Relaxed structures: Cc Cu2GeS3(010) on Fm-3m PoO2(110)

1 cell of Cu2GeS3(010) on 2 of PoO2(110), with [001] along [1-1-2]; the film is strained by +4.2% and +3.4% in the plane and −2.7% along its normal. The learned potential PET-MAD placed the film on the substrate, for up to three pairs of terminations. DFT then relaxed up to 6 Å on each side of the interface, with the rest of the substrate held and the rest of the film rigid, and the same atoms of each slab alone.

The interface (16 Cu, 8 Ge, 40 O, 20 Po and 24 S atoms), relaxed in r2SCAN+rVV10:
108
Lattice="3.8459 5.4389 0 -3.8459 5.4389 0 0 0 53.76" pbc="T T F"
O 0.093 4.149 7.141
O 0.093 9.588 7.141
O 0.021 1.475 7.243
O 0.021 6.914 7.243
Po 1.775 2.744 7.33
Po 1.775 8.183 7.33
Po -3.792 5.459 8.82
Po 0.054 5.459 8.82
O -1.93 6.724 8.925
O 1.916 6.724 8.925
O -1.918 3.963 9.01
O 1.928 3.963 9.01
O -0.066 1.348 11.137
O -0.066 6.787 11.137
Po -1.694 2.725 11.194
O -0.058 4.07 11.172
Po -1.694 8.164 11.194
O -0.058 9.509 11.172
Po 0 0 13.001
O -1.923 4.079 13.001
O 1.923 4.079 13.001
Po 0 5.439 13.001
O -1.923 6.799 13.001
O 1.923 6.799 13.001
O 0 1.36 14.924
Po -1.923 2.72 14.924
Po 1.923 2.719 14.924
O 0 4.079 14.924
O 0 6.799 14.924
O 0 9.518 14.924
Po 0 0 16.847
O -1.923 4.079 16.847
O 1.923 4.079 16.847
Po 0 5.439 16.847
O -1.923 6.799 16.847
O 1.923 6.799 16.847
O 0 1.36 18.77
Po -1.923 2.719 18.77
Po 1.923 2.72 18.77
O 0 4.079 18.77
O 0 6.799 18.77
O 0 9.518 18.77
Po -3.744 5.503 20.638
Po 0.164 5.453 20.645
O -1.978 6.728 20.558
O 1.91 6.761 20.596
O 1.861 4.073 20.703
O -1.978 3.991 20.847
O -0.006 1.126 22.637
O 0.062 6.568 22.637
Po -1.94 2.833 22.692
Po 1.909 2.779 22.835
O -0.004 3.872 22.785
O -0.005 9.3 22.82
O -1.923 4.479 24.118
O 1.916 4.528 24.125
Po -3.813 5.45 24.45
Po -0.026 5.462 24.451
O -1.927 7.057 24.633
O 1.906 7.052 24.906
S 0 3.545 26.541
Ge 1.923 7.852 26.513
Cu -1.925 7.696 26.578
S -0.003 8.993 26.57
S 1.912 6.352 28.166
Cu 0.021 5.051 28.271
S -1.914 6.282 28.294
Cu -0.017 10.516 28.279
Ge -2.048 7.7 30.026
Cu 1.956 7.706 30.047
S 0.009 3.603 30.07
S -0.02 9.005 30.065
Cu 0.036 4.998 31.875
S -1.942 6.292 31.883
S 1.944 6.328 31.886
Ge -0.118 10.414 31.914
S -0.001 3.614 33.708
Cu -1.914 7.763 33.686
Cu 1.931 7.76 33.688
S 0 9.051 33.666
Ge -0.122 4.978 35.461
S -1.907 6.329 35.486
S 1.905 6.29 35.491
Cu 0.032 10.437 35.498
S -0.018 3.573 37.32
Cu -1.886 7.717 37.311
Ge 1.805 7.695 37.35
S 0.021 9.047 37.322
Cu 0.009 5.043 39.122
S -1.924 6.333 39.144
S 1.923 6.331 39.102
Cu 0.008 10.479 39.124
S 0.016 3.61 40.922
Ge -2.045 7.697 40.897
Cu 1.955 7.718 40.934
S -0.018 9.009 40.927
S 1.943 6.325 42.745
Cu 0.04 4.991 42.787
S -1.95 6.289 42.753
Ge -0.12 10.403 42.79
S 0.004 9.034 44.535
S -0.018 3.572 44.63
Cu -1.924 7.739 44.583
Cu 1.92 7.705 44.602
Cu 3.829 5.446 45.843
Ge 0.001 5.383 45.868
S 1.85 6.342 46.499
S -1.861 6.356 46.451

The strained slab of Cc Cu2GeS3(010) alone (16 Cu, 8 Ge and 24 S atoms), relaxed in r2SCAN+rVV10:
48
Lattice="3.8459 5.4389 0 -3.8459 5.4389 0 0 0 33.6" pbc="T T F"
S -0.109 3.602 6.718
S -0.002 9.055 6.77
Cu 1.86 2.694 7.343
Ge 1.876 8.091 7.371
Cu -0.07 4.968 8.585
S 1.853 6.25 8.578
Cu -0.039 10.452 8.604
S -1.968 6.296 8.677
Ge -2.099 7.661 10.426
Cu 1.923 7.662 10.4
S -0.035 3.581 10.457
S -0.081 8.981 10.457
Cu -0.012 4.973 12.271
S -1.99 6.267 12.279
S 1.896 6.302 12.282
Ge -0.167 10.389 12.309
S -0.05 3.589 14.103
Cu -1.962 7.737 14.082
Cu 1.882 7.734 14.083
S -0.048 9.025 14.062
Ge -0.171 4.952 15.857
S -1.955 6.304 15.882
S 1.856 6.264 15.886
Cu -0.016 10.411 15.894
S -0.067 3.547 17.715
Cu -1.935 7.692 17.707
Ge 1.756 7.669 17.746
S -0.027 9.022 17.718
Cu -0.039 5.018 19.518
S -1.973 6.308 19.54
S 1.875 6.306 19.498
Cu -0.041 10.453 19.52
S -0.032 3.584 21.318
Ge -2.094 7.671 21.293
Cu 1.907 7.692 21.33
S -0.067 8.984 21.323
S -1.999 6.264 23.149
S 1.894 6.3 23.141
Cu -0.008 4.966 23.182
Ge -0.169 10.377 23.186
S -0.044 9.008 24.93
S -0.066 3.546 25.026
Cu -1.972 7.713 24.978
Cu 1.871 7.68 24.998
Cu 3.781 5.421 26.239
Ge -0.048 5.357 26.264
S -1.91 6.33 26.847
S 1.801 6.316 26.894
